Relaxed surfaces of SrFe2OS2 (Pmmn)

Miller indices refer to the conventional cell with roughly a = 4.0 Å, b = 9.7 Å, c = 6.5 Å. A slab's termination, or an adsorbate's site, needn't be the most stable one. Unless it was free, the lattice is the bulk crystal's, which may come from another functional.

A (031) slab (24 Fe, 12 O, 24 S and 12 Sr atoms), relaxed in RPBE with the first 24 atoms held:
72
Lattice="7.7641 0 0 0.172 21.4591 0 0 0 23.3219" pbc="T T F"
Fe 1.136 19.497 10.499
Fe 5.018 19.497 10.499
Fe 1.021 5.326 10.778
Fe 4.903 5.326 10.778
Sr 2.911 0.967 10.983
Sr 6.793 0.967 10.983
S 1.078 17.35 11.338
S 4.96 17.35 11.338
S 2.976 6.52 11.386
S 6.858 6.52 11.386
O 2.959 10.305 11.654
O 6.841 10.305 11.654
O 1.152 21.006 11.668
O 5.034 21.006 11.668
S 0.963 3.332 11.936
S 4.845 3.332 11.936
S 3.034 13.961 11.984
S 6.916 13.961 11.984
Sr 1.029 8.885 12.339
Sr 4.911 8.885 12.339
Fe 2.918 4.526 12.544
Fe 6.8 4.526 12.544
Fe 2.975 11.814 12.823
Fe 6.857 11.814 12.823
Fe 1.126 11.238 8.25
Fe 5.008 11.238 8.25
S 3.063 12.347 8.338
S 6.945 12.347 8.338
Sr 2.935 6.822 8.484
Sr 6.817 6.822 8.484
S 0.972 1.463 8.648
S 4.854 1.463 8.648
O 0.994 5.431 8.763
O 4.876 5.431 8.763
Fe 0.979 3.544 8.876
Fe 4.861 3.544 8.876
S 1.009 9.118 9.012
S 4.891 9.118 9.012
O 3.013 16.04 8.986
O 6.895 16.04 8.986
S 3.117 19.631 9.248
S 6.999 19.631 9.248
Sr 1.078 14.756 9.432
Sr 4.96 14.756 9.432
Fe 2.957 10.376 9.743
Fe 6.839 10.376 9.743
Fe 3.059 17.502 10.055
Fe 6.941 17.502 10.055
Fe 1.052 13.809 13.267
Fe 4.935 13.809 13.267
Fe 1.154 20.935 13.579
Fe 5.036 20.935 13.579
Sr 3.034 16.555 13.889
Sr 6.916 16.555 13.889
S 0.994 11.68 14.074
S 4.876 11.68 14.074
S 2.931 0.734 14.31
S 6.813 0.734 14.31
O 1.098 15.271 14.336
O 4.98 15.271 14.336
Fe 2.961 6.307 14.446
Fe 6.843 6.307 14.446
O 2.946 4.421 14.559
O 6.828 4.421 14.559
S 2.968 8.389 14.674
S 6.85 8.389 14.674
Sr 1.004 3.03 14.838
Sr 4.886 3.03 14.838
S 1.049 18.964 14.984
S 4.931 18.964 14.984
Fe 2.985 20.073 15.072
Fe 6.868 20.073 15.072

A (031) slab (24 Fe, 12 O, 24 S and 12 Sr atoms), relaxed in RPBE with the first 42 atoms held:
72
Lattice="7.7641 0 0 0.172 21.4591 0 0 0 23.3219" pbc="T T F"
Fe 1.126 11.238 7
Fe 5.008 11.238 7
S 3.063 12.347 7.088
S 6.945 12.347 7.088
Sr 2.935 6.822 7.234
Sr 6.817 6.822 7.234
S 0.972 1.463 7.398
S 4.854 1.463 7.398
O 0.994 5.431 7.513
O 4.876 5.431 7.513
Fe 0.979 3.544 7.626
Fe 4.861 3.544 7.626
O 3.013 16.04 7.736
O 6.895 16.04 7.736
S 1.009 9.118 7.762
S 4.891 9.118 7.762
S 3.117 19.631 7.998
S 6.999 19.631 7.998
Sr 1.078 14.756 8.182
Sr 4.96 14.756 8.182
Fe 2.957 10.376 8.493
Fe 6.839 10.376 8.493
Fe 3.059 17.502 8.805
Fe 6.941 17.502 8.805
Fe 1.136 19.497 9.249
Fe 5.018 19.497 9.249
Fe 1.021 5.326 9.528
Fe 4.903 5.326 9.528
Sr 2.911 0.967 9.733
Sr 6.793 0.967 9.733
S 2.976 6.52 10.136
S 6.858 6.52 10.136
S 1.078 17.35 10.088
S 4.96 17.35 10.088
O 2.959 10.305 10.404
O 6.841 10.305 10.404
O 1.152 21.006 10.418
O 5.034 21.006 10.418
S 0.963 3.332 10.686
S 4.845 3.332 10.686
S 3.034 13.961 10.734
S 6.916 13.961 10.734
Fe 2.909 4.57 11.305
Fe 6.791 4.57 11.305
Sr 1.028 8.877 11.444
Sr 4.91 8.877 11.444
Fe 3.011 11.782 11.589
Fe 6.893 11.782 11.589
Fe 1.057 13.804 12.016
Fe 4.939 13.804 12.016
Fe 1.151 20.906 12.327
Fe 5.033 20.906 12.327
Sr 3.033 16.55 12.637
Sr 6.915 16.55 12.637
S 1.02 11.684 12.856
S 4.902 11.684 12.856
S 2.927 0.696 13.052
S 6.809 0.696 13.052
O 1.097 15.264 13.085
O 4.98 15.264 13.085
O 2.934 4.346 13.323
O 6.816 4.346 13.323
Fe 2.951 6.215 13.397
Fe 6.833 6.215 13.397
Sr 0.994 2.978 13.59
Sr 4.877 2.978 13.59
S 2.964 8.311 13.628
S 6.846 8.311 13.628
S 1.047 18.938 13.738
S 4.929 18.938 13.738
Fe 2.984 20.043 13.825
Fe 6.866 20.043 13.825

A (031) slab with O added as an adsorbate (24 Fe, 13 O, 24 S and 12 Sr atoms), relaxed in RPBE with the first 42 atoms held:
73
Lattice="7.7641 0 0 0.172 21.4591 0 0 0 23.3219" pbc="T T F"
Fe 1.126 11.238 7
Fe 5.008 11.238 7
S 3.063 12.347 7.088
S 6.945 12.347 7.088
Sr 2.935 6.822 7.234
Sr 6.817 6.822 7.234
S 0.972 1.463 7.398
S 4.854 1.463 7.398
O 0.994 5.431 7.513
O 4.876 5.431 7.513
Fe 0.979 3.544 7.626
Fe 4.861 3.544 7.626
O 3.013 16.04 7.736
O 6.895 16.04 7.736
S 1.009 9.118 7.762
S 4.891 9.118 7.762
S 3.117 19.631 7.998
S 6.999 19.631 7.998
Sr 1.078 14.756 8.182
Sr 4.96 14.756 8.182
Fe 2.957 10.376 8.493
Fe 6.839 10.376 8.493
Fe 3.059 17.502 8.805
Fe 6.941 17.502 8.805
Fe 1.136 19.497 9.249
Fe 5.018 19.497 9.249
Fe 1.021 5.326 9.528
Fe 4.903 5.326 9.528
Sr 2.911 0.967 9.733
Sr 6.793 0.967 9.733
S 2.976 6.52 10.136
S 6.858 6.52 10.136
S 1.078 17.35 10.088
S 4.96 17.35 10.088
O 2.959 10.305 10.404
O 6.841 10.305 10.404
O 1.152 21.006 10.418
O 5.034 21.006 10.418
S 0.963 3.332 10.686
S 4.845 3.332 10.686
S 3.034 13.961 10.734
S 6.916 13.961 10.734
Fe 2.908 4.529 11.268
Fe 6.796 4.529 11.267
Sr 1.028 8.837 11.439
Sr 4.911 8.839 11.558
Fe 3.014 11.776 11.585
Fe 6.893 11.776 11.585
Fe 1.057 13.803 12.022
Fe 4.939 13.808 12.02
Fe 1.146 20.972 12.331
Fe 5.028 20.965 12.329
Sr 3.034 16.558 12.642
Sr 6.918 16.557 12.641
S 1.021 11.675 12.852
S 4.904 11.684 12.861
S 2.931 0.766 13.061
S 6.796 0.764 13.06
O 1.099 15.271 13.084
O 4.981 15.275 13.083
O 2.847 4.48 13.183
O 6.882 4.465 13.186
Sr 0.987 3.075 13.617
S 2.911 8.13 13.591
S 6.909 8.101 13.582
S 1.042 18.989 13.717
S 4.921 18.988 13.725
Sr 4.869 3.17 13.783
Fe 2.978 20.104 13.818
Fe 6.861 20.099 13.814
Fe 3.504 6.103 14.003
Fe 6.239 6.098 14.006
O 4.867 5.3 14.987

A (031) slab with CO added as an adsorbate (1 C, 24 Fe, 13 O, 24 S and 12 Sr atoms, net moment 0.5 μB), relaxed in RPBE with the first 42 atoms held:
74
Lattice="7.7641 0 0 0.172 21.4591 0 0 0 23.3219" pbc="T T F"
Fe 1.126 11.238 7
Fe 5.008 11.238 7
S 3.063 12.347 7.088
S 6.945 12.347 7.088
Sr 2.935 6.822 7.234
Sr 6.817 6.822 7.234
S 0.972 1.463 7.398
S 4.854 1.463 7.398
O 0.994 5.431 7.513
O 4.876 5.431 7.513
Fe 0.979 3.544 7.626
Fe 4.861 3.544 7.626
O 3.013 16.04 7.736
O 6.895 16.04 7.736
S 1.009 9.118 7.762
S 4.891 9.118 7.762
S 3.117 19.631 7.998
S 6.999 19.631 7.998
Sr 1.078 14.756 8.182
Sr 4.96 14.756 8.182
Fe 2.957 10.376 8.493
Fe 6.839 10.376 8.493
Fe 3.059 17.502 8.805
Fe 6.941 17.502 8.805
Fe 1.136 19.497 9.249
Fe 5.018 19.497 9.249
Fe 1.021 5.326 9.528
Fe 4.903 5.326 9.528
Sr 2.911 0.967 9.733
Sr 6.793 0.967 9.733
S 2.976 6.52 10.136
S 6.858 6.52 10.136
S 1.078 17.35 10.088
S 4.96 17.35 10.088
O 2.959 10.305 10.404
O 6.841 10.305 10.404
O 1.152 21.006 10.418
O 5.034 21.006 10.418
S 0.963 3.332 10.686
S 4.845 3.332 10.686
S 3.034 13.961 10.734
S 6.916 13.961 10.734
Fe 2.922 4.548 11.288
Fe 6.765 4.572 11.315
Sr 4.92 8.9 11.299
Sr 1.032 8.867 11.449
Fe 3.011 11.787 11.591
Fe 6.89 11.787 11.59
Fe 1.061 13.803 12.026
Fe 4.938 13.806 12.021
Fe 4.966 20.884 12.315
Fe 1.128 21.029 12.329
Sr 3.04 16.576 12.664
Sr 6.92 16.558 12.659
S 1.02 11.665 12.86
S 4.901 11.675 12.852
S 2.91 0.719 12.975
S 6.798 0.713 13.04
O 1.106 15.269 13.088
O 4.981 15.267 13.086
O 2.97 4.394 13.311
O 6.732 4.401 13.339
Fe 3.584 6.141 13.383
Fe 6.057 6.131 13.472
S 1.096 19.019 13.51
Sr 4.85 2.898 13.613
Sr 0.977 3.073 13.601
S 6.731 8.122 13.615
S 3.107 8.167 13.623
Fe 6.883 19.995 13.667
S 4.902 19.004 13.759
Fe 3.001 20.198 14.138
C 2.702 20.714 15.823
O 2.505 21.161 16.892

A (031) slab (24 Fe, 12 O, 24 S and 12 Sr atoms, net moment 0.3 μB), relaxed in RPBE with the first 42 atoms held:
72
Lattice="7.7641 0 0 0.172 21.4591 0 0 0 23.3219" pbc="T T F"
Fe 1.126 11.238 7
Fe 5.008 11.238 7
S 3.063 12.347 7.088
S 6.945 12.347 7.088
Sr 2.935 6.822 7.234
Sr 6.817 6.822 7.234
S 0.972 1.463 7.398
S 4.854 1.463 7.398
O 0.994 5.431 7.513
O 4.876 5.431 7.513
Fe 0.979 3.544 7.626
Fe 4.861 3.544 7.626
O 3.013 16.04 7.736
O 6.895 16.04 7.736
S 1.009 9.118 7.762
S 4.891 9.118 7.762
S 3.117 19.631 7.998
S 6.999 19.631 7.998
Sr 1.078 14.756 8.182
Sr 4.96 14.756 8.182
Fe 2.957 10.376 8.493
Fe 6.839 10.376 8.493
Fe 3.059 17.502 8.805
Fe 6.941 17.502 8.805
Fe 1.136 19.497 9.249
Fe 5.018 19.497 9.249
Fe 1.021 5.326 9.528
Fe 4.903 5.326 9.528
Sr 2.911 0.967 9.733
Sr 6.793 0.967 9.733
S 2.976 6.52 10.136
S 6.858 6.52 10.136
S 1.078 17.35 10.088
S 4.96 17.35 10.088
O 2.959 10.305 10.404
O 6.841 10.305 10.404
O 1.152 21.006 10.418
O 5.034 21.006 10.418
S 0.963 3.332 10.686
S 4.845 3.332 10.686
S 3.034 13.961 10.734
S 6.916 13.961 10.734
Fe 2.924 4.551 11.282
Fe 6.766 4.579 11.313
Sr 4.918 8.899 11.31
Sr 1.031 8.862 11.45
Fe 3.009 11.786 11.59
Fe 6.889 11.785 11.589
Fe 1.058 13.793 12.022
Fe 4.94 13.798 12.019
Fe 1.145 20.911 12.325
Fe 5.03 20.922 12.332
Sr 3.034 16.549 12.635
Sr 6.917 16.55 12.635
S 1.018 11.658 12.86
S 4.9 11.67 12.851
S 2.898 0.715 13.058
S 6.824 0.714 13.058
O 1.098 15.257 13.083
O 4.981 15.259 13.085
O 2.975 4.392 13.309
O 6.737 4.413 13.336
Fe 3.582 6.141 13.383
Fe 6.059 6.141 13.482
Sr 4.862 2.905 13.589
Sr 0.977 3.081 13.58
S 6.74 8.132 13.617
S 3.097 8.165 13.63
S 1.041 18.941 13.735
S 4.925 18.947 13.738
Fe 2.978 20.052 13.821
Fe 6.861 20.055 13.823

A (031) slab (32 Fe, 16 O, 32 S and 16 Sr atoms, net moment 0.7 μB), relaxed in r2SCAN+rVV10 with the first 36 atoms held:
96
Lattice="7.6798 0 0 0.3902 20.9397 0 0 0 26.3588" pbc="T T F"
Sr 1.218 18.281 11.129
Sr 5.058 18.281 11.129
Fe 3.03 14.103 11.325
Fe 6.87 14.103 11.325
Fe 2.77 0.252 11.549
Fe 6.609 0.252 11.549
Fe 0.94 2.11 12.065
Fe 4.78 2.11 12.065
Fe 1.07 9.199 12.289
Fe 4.91 9.199 12.289
Sr 2.882 5.022 12.485
Sr 6.722 5.022 12.485
S 3.01 10.427 12.898
S 6.849 10.427 12.898
S 1.221 20.913 12.89
S 5.061 20.913 12.89
O 0.977 3.615 13.169
O 4.817 3.615 13.169
O 2.993 14.042 13.19
O 6.833 14.042 13.19
S 0.96 7.23 13.461
S 4.8 7.23 13.461
S 3.14 17.684 13.469
S 6.979 17.684 13.469
Sr 1.088 12.635 13.874
Sr 4.928 12.635 13.874
Fe 2.9 8.458 14.07
Fe 6.74 8.458 14.07
Fe 3.03 15.547 14.294
Fe 6.87 15.547 14.294
Fe 1.2 17.405 14.81
Fe 5.04 17.405 14.81
Fe 0.94 3.554 15.034
Fe 4.78 3.554 15.034
Sr 3.142 20.316 15.23
Sr 6.982 20.316 15.23
S 0.821 0.099 7.786
S 4.661 0.094 7.784
O 2.865 4.324 7.843
O 6.697 4.346 7.845
S 2.99 8.047 7.944
S 6.841 8.026 7.952
Sr 0.947 3.045 8.34
Sr 4.782 3.038 8.345
Fe 6.734 5.844 8.811
Fe 2.898 5.859 8.759
Fe 3.13 20.467 8.757
Fe 6.969 20.466 8.756
Fe 1.053 7.803 9.211
Fe 4.88 7.821 9.168
Sr 3 10.619 9.888
Sr 6.837 10.593 9.895
Fe 1.237 14.956 9.856
Fe 5.063 14.961 9.88
S 3.138 16.1 9.973
S 6.982 16.091 9.971
S 0.957 5.706 10.155
S 4.798 5.738 10.163
O 4.917 9.245 10.391
O 1.099 9.263 10.406
O 3.134 19.654 10.447
O 6.973 19.654 10.447
S 1.088 12.835 10.605
S 4.944 12.83 10.609
S 6.722 2.404 10.749
S 2.882 2.404 10.75
S 1.088 15.253 15.609
S 4.928 15.253 15.61
S 2.882 4.822 15.754
S 6.706 4.827 15.75
O 1.227 18.943 15.912
O 5.067 18.943 15.912
O 2.871 8.394 15.953
O 6.733 8.412 15.968
S 6.852 11.919 16.195
S 3.013 11.951 16.204
S 0.832 1.557 16.386
S 4.668 1.566 16.388
Fe 2.733 2.701 16.503
Fe 6.587 2.696 16.479
Sr 0.97 7.038 16.471
Sr 4.813 7.064 16.464
Fe 2.917 9.854 17.148
Fe 6.769 9.836 17.19
Fe 4.916 11.813 17.547
Fe 1.072 11.798 17.6
Fe 1.231 18.13 17.602
Fe 5.071 18.13 17.602
Sr 3.023 14.612 18.019
Sr 6.868 14.619 18.014
S 0.98 9.61 18.415
S 4.809 9.631 18.407
O 1.105 13.333 18.516
O 4.953 13.311 18.514
S 3.149 17.558 18.572
S 6.989 17.563 18.575

A (021) slab (24 Fe, 12 O, 24 S and 12 Sr atoms), relaxed in r2SCAN+rVV10:
72
Lattice="7.6798 0 0 0.2601 15.5388 0 0 0 25.357" pbc="T T F"
S 2.995 8.987 7.711
S 6.835 8.987 7.711
S 2.854 1.736 8.187
S 6.694 1.736 8.187
O 2.851 5.39 8.227
O 6.691 5.39 8.227
Fe 0.942 0.601 8.271
Fe 4.782 0.601 8.271
Sr 0.937 4.183 8.914
Sr 4.777 4.183 8.914
Fe 2.891 7.013 8.954
Fe 6.731 7.013 8.954
Fe 1.046 8.971 8.973
Fe 4.886 8.971 8.973
Sr 2.995 11.824 9.154
Sr 6.835 11.824 9.154
S 1.08 14.148 9.347
S 4.92 14.148 9.347
Fe 3.006 15.514 9.82
Fe 6.846 15.514 9.82
O 1.086 10.59 9.911
O 4.926 10.59 9.911
S 0.951 7.087 10.307
S 4.791 7.087 10.307
S 2.88 3.878 11.412
S 6.72 3.878 11.412
O 2.738 0.233 11.692
O 6.578 0.233 11.692
Fe 1.084 10.868 11.792
Fe 4.924 10.868 11.792
S 3.015 12.171 12.126
S 6.854 12.171 12.126
Fe 2.769 1.897 12.564
Fe 6.608 1.897 12.564
Sr 1.089 14.541 12.588
Sr 4.929 14.541 12.588
Fe 0.941 3.822 12.793
Fe 4.781 3.822 12.793
Sr 2.881 6.717 12.769
Sr 6.721 6.717 12.769
S 0.955 9.087 13.231
S 4.795 9.087 13.231
Fe 2.886 10.39 13.565
Fe 6.726 10.39 13.565
O 0.972 5.487 13.665
O 4.812 5.487 13.665
S 0.83 1.841 13.945
S 4.67 1.841 13.945
S 3.019 14.171 15.05
S 6.859 14.171 15.05
O 2.884 10.668 15.446
O 6.724 10.668 15.446
Fe 0.964 5.744 15.537
Fe 4.804 5.744 15.537
S 2.89 7.11 16.01
S 6.73 7.11 16.01
Sr 0.975 9.434 16.203
Sr 4.814 9.434 16.203
Sr 2.773 1.537 16.443
Sr 6.613 1.537 16.443
Fe 2.924 12.288 16.384
Fe 6.764 12.288 16.384
Fe 1.079 14.245 16.403
Fe 4.919 14.245 16.403
O 0.859 0.329 17.13
O 4.699 0.329 17.13
Fe 2.768 5.118 17.086
Fe 6.607 5.118 17.086
S 0.856 3.983 17.17
S 4.696 3.983 17.17
S 0.975 12.271 17.646
S 4.815 12.271 17.646

A (010) slab (16 Fe, 8 O, 16 S and 8 Sr atoms), relaxed in r2SCAN+rVV10 with the first 24 atoms held:
48
Lattice="6.2786 0 0 -0.1591 7.6782 0 0 0 32.0622" pbc="T T F"
Fe 3.803 2.849 12.278
Fe 3.724 6.688 12.278
S 1.518 2.912 12.471
S 1.439 6.751 12.471
S 4.681 0.928 13.362
S 4.601 4.767 13.362
Fe 2.396 0.99 13.555
Fe 2.316 4.829 13.555
O 1.525 1.009 15.206
Sr 6.2 2.881 15.206
O 1.445 4.848 15.206
Sr 6.121 6.72 15.206
Fe 2.396 0.99 16.856
Fe 2.316 4.829 16.856
S 4.681 0.928 17.049
S 4.601 4.767 17.049
S 1.518 2.912 17.941
S 1.439 6.751 17.941
Fe 3.803 2.849 18.133
Fe 3.724 6.688 18.133
Sr -0.001 0.958 19.784
O 4.674 2.83 19.784
Sr -0.081 4.797 19.784
O 4.594 6.669 19.784
S 4.672 0.929 7.866
S 4.593 4.768 7.866
Fe 2.459 1.017 8.067
Fe 2.38 4.856 8.067
S 1.5 2.92 8.708
S 1.42 6.759 8.708
Fe 3.904 2.859 8.933
Fe 3.824 6.699 8.933
Sr 0.001 0.96 10.621
O 4.672 2.831 10.628
Sr -0.079 4.799 10.621
O 4.593 6.67 10.628
Fe 3.813 2.845 21.444
Fe 3.733 6.684 21.444
S 1.543 2.912 21.559
S 1.463 6.751 21.559
S 4.648 0.923 22.598
S 4.568 4.762 22.598
Fe 2.358 0.985 22.752
Fe 2.278 4.824 22.752
Sr 0.072 2.882 24.111
Sr -0.007 6.721 24.111
O 1.427 0.998 24.324
O 1.348 4.837 24.324
